Relaxed structures: Cd0.4375Mg0.5625S0.5Se0.5/In0.9375Al0.0625P on Cd0.625Mg0.375S(110)

Each layer is strained to the substrate's lattice, and an alloy is one quasirandom cell.

Bulk Cd0.4375Mg0.5625S0.5Se0.5, strained in its (110) plane (7 Cd, 9 Mg, 8 S and 8 Se atoms), relaxed in r2SCAN+rVV10:
32
Lattice="8.177 0 0 0 11.564 0 0 0 8.4422" pbc="T T T"
Cd 8.151 0.054 1.035
Se 2.014 4.219 1.028
Cd 4.063 5.856 1.026
S 6.098 10.124 1.024
Mg 4.145 0.002 1.115
Se 6.157 4.281 1.074
Cd 0.022 5.931 1.102
Se 2.09 10.057 1.072
S 4.113 1.271 3.2
S 8.156 1.308 3.246
Cd 2.054 2.763 3.21
S 0.038 7.277 3.249
Se 4.045 7.252 3.245
Cd 6.175 8.787 3.194
Cd 6.125 2.82 3.255
Mg 1.981 8.734 3.258
Mg 8.129 5.831 5.215
Mg 4.082 11.478 5.229
Se 2.022 4.332 5.32
S 6.162 4.386 5.25
Mg 4.145 5.732 5.281
S 2.021 10.149 5.254
S 6.149 10.19 5.329
Mg 0.002 11.541 5.289
S 0.036 1.37 7.299
Cd 6.175 2.88 7.295
Se 4.11 7.307 7.285
Se 8.158 7.316 7.306
Mg 2.049 8.788 7.29
Se 4.051 1.328 7.365
Mg 1.983 2.812 7.357
Mg 6.13 8.847 7.379

Bulk In0.9375Al0.0625P, strained in its (110) plane (In0.9375Al0.0625P), relaxed in r2SCAN+rVV10:
{"group": "Pmm2", "cell": {"a": 8.177, "b": 8.362, "c": 11.564}, "sites": [["Al", "1a", 0, 0, 0.2496], ["In", "1a", 0, 0, 0.7489], ["In", "1b", 0, 0.5, 0.2484], ["In", "1b", 0, 0.5, 0.7494], ["In", "1c", 0.5, 0, 0.2493], ["In", "1c", 0.5, 0, 0.7484], ["In", "1d", 0.5, 0.5, 0.2489], ["In", "1d", 0.5, 0.5, 0.7492], ["In", "4i", 0.2472, 0.2479, 0.0016], ["In", "4i", 0.248, 0.2475, 0.4964], ["P", "2e", 0.2376, 0, 0.368], ["P", "2e", 0.2501, 0, 0.876], ["P", "2f", 0.2488, 0.5, 0.8786], ["P", "2f", 0.2499, 0.5, 0.3758], ["P", "2g", 0, 0.2373, 0.1341], ["P", "2g", 0, 0.25, 0.6259], ["P", "2h", 0.5, 0.249, 0.6235], ["P", "2h", 0.5, 0.25, 0.1261]]}

A superlattice of the two layers (2 Al, 14 Cd, 30 In, 18 Mg, 32 P, 16 S and 16 Se atoms), relaxed in r2SCAN:
128
Lattice="8.177 0 0 0 11.564 0 0 0 33.6078" pbc="T T T"
S 6.1 9.979 0.908
Cd 8.134 0.032 0.997
Cd 4.105 5.928 0.961
Cd 8.164 5.975 1.033
Se 2.033 4.283 1.095
Se 6.147 4.259 1.126
Mg 4.161 11.504 1.084
Se 2.082 10.024 1.173
S 4.122 1.172 3.194
Cd 2.057 2.666 3.19
Cd 6.172 8.696 3.181
S 8.154 1.212 3.264
Cd 6.128 2.728 3.272
S 0.029 7.194 3.28
Se 4.042 7.181 3.283
Mg 1.97 8.63 3.328
Mg 8.123 5.728 5.226
Mg 4.08 11.402 5.233
Se 2.024 4.241 5.309
S 6.152 4.301 5.262
Mg 4.142 5.65 5.304
S 2.024 10.078 5.288
S 6.15 10.119 5.308
Mg 0.007 11.46 5.31
S 0.038 1.294 7.311
Cd 6.174 2.8 7.311
Se 4.11 7.231 7.299
Se 8.157 7.236 7.299
Mg 2.046 8.702 7.306
Se 4.049 1.248 7.364
Mg 1.985 2.728 7.353
Mg 6.131 8.765 7.355
S 6.099 10.046 9.44
Se 2.018 4.142 9.459
Se 6.157 4.21 9.525
Cd 4.063 5.786 9.488
Cd 0.026 5.856 9.54
Se 2.092 9.973 9.52
Mg 4.144 11.478 9.546
Cd 8.155 11.537 9.487
S 4.112 1.183 11.625
Cd 2.057 2.678 11.638
Cd 6.171 8.72 11.613
S 8.159 1.222 11.704
Cd 6.125 2.73 11.694
S 0.033 7.208 11.689
Se 4.039 7.185 11.713
Mg 1.973 8.659 11.702
Mg 8.121 5.727 13.621
Se 2.018 4.256 13.742
S 6.157 4.304 13.679
Mg 4.144 5.642 13.726
S 2.02 10.077 13.691
Mg 4.081 11.4 13.651
S 6.152 10.116 13.758
Mg 0.006 11.474 13.755
Se 4.057 1.358 15.722
Se 8.169 7.202 15.735
Mg 2.041 8.728 15.727
S 0.032 1.337 15.768
Mg 1.969 2.817 15.841
Cd 6.194 2.93 15.841
Se 4.095 7.208 15.759
Mg 6.135 8.744 15.781
P 2.041 10.117 17.815
P 2.037 4.296 17.865
P 6.141 4.364 17.895
P 6.139 10.128 17.879
In 0.007 0.009 17.975
In 0.024 5.785 18.003
In 4.065 5.767 17.999
In 4.084 11.554 18.008
P 0.002 1.5 20.022
P 4.088 1.503 20.038
In 2.043 3.004 20.043
In 6.135 2.978 20.005
P 0.004 7.305 20.013
P 4.087 7.302 20.001
In 2.044 8.785 19.957
In 6.135 8.782 20.022
In 4.112 0.056 22.131
In 8.157 0.051 22.115
P 6.133 4.409 22.101
P 2.046 4.452 22.137
In 4.109 5.917 22.124
In 8.158 5.913 22.133
P 2.047 10.174 22.081
P 6.133 10.086 22.23
P 0.001 1.511 24.187
P 4.089 1.51 24.206
In 2.045 2.987 24.203
In 6.134 2.983 24.19
P 4.193 7.396 24.196
P 8.074 7.395 24.205
In 2.045 8.766 24.186
Al 6.134 8.766 24.215
P 6.134 10.098 26.2
In 4.11 0.064 26.287
In 8.156 0.067 26.267
P 2.045 4.436 26.281
P 6.134 4.408 26.282
In 4.106 5.904 26.257
In 8.162 5.906 26.273
P 2.043 10.186 26.284
P 4.097 1.492 28.394
P 8.169 1.493 28.372
In 2.045 2.991 28.382
In 6.133 2.983 28.373
P 0 7.288 28.394
P 4.088 7.296 28.367
In 2.042 8.764 28.377
In 6.135 8.764 28.389
In 4.117 0.084 30.516
In 8.149 0.067 30.479
P 2.048 4.442 30.49
P 6.128 4.406 30.475
In 4.109 5.915 30.485
In 8.155 5.907 30.523
P 2.048 10.206 30.459
P 6.13 10.106 30.57
In 2.068 2.878 32.473
In 6.106 2.883 32.482
P 4.205 7.393 32.54
In 2.047 8.7 32.48
Al 6.13 8.756 32.534
P 8.172 1.475 32.567
P 8.061 7.4 32.576
P 4.09 1.412 32.663
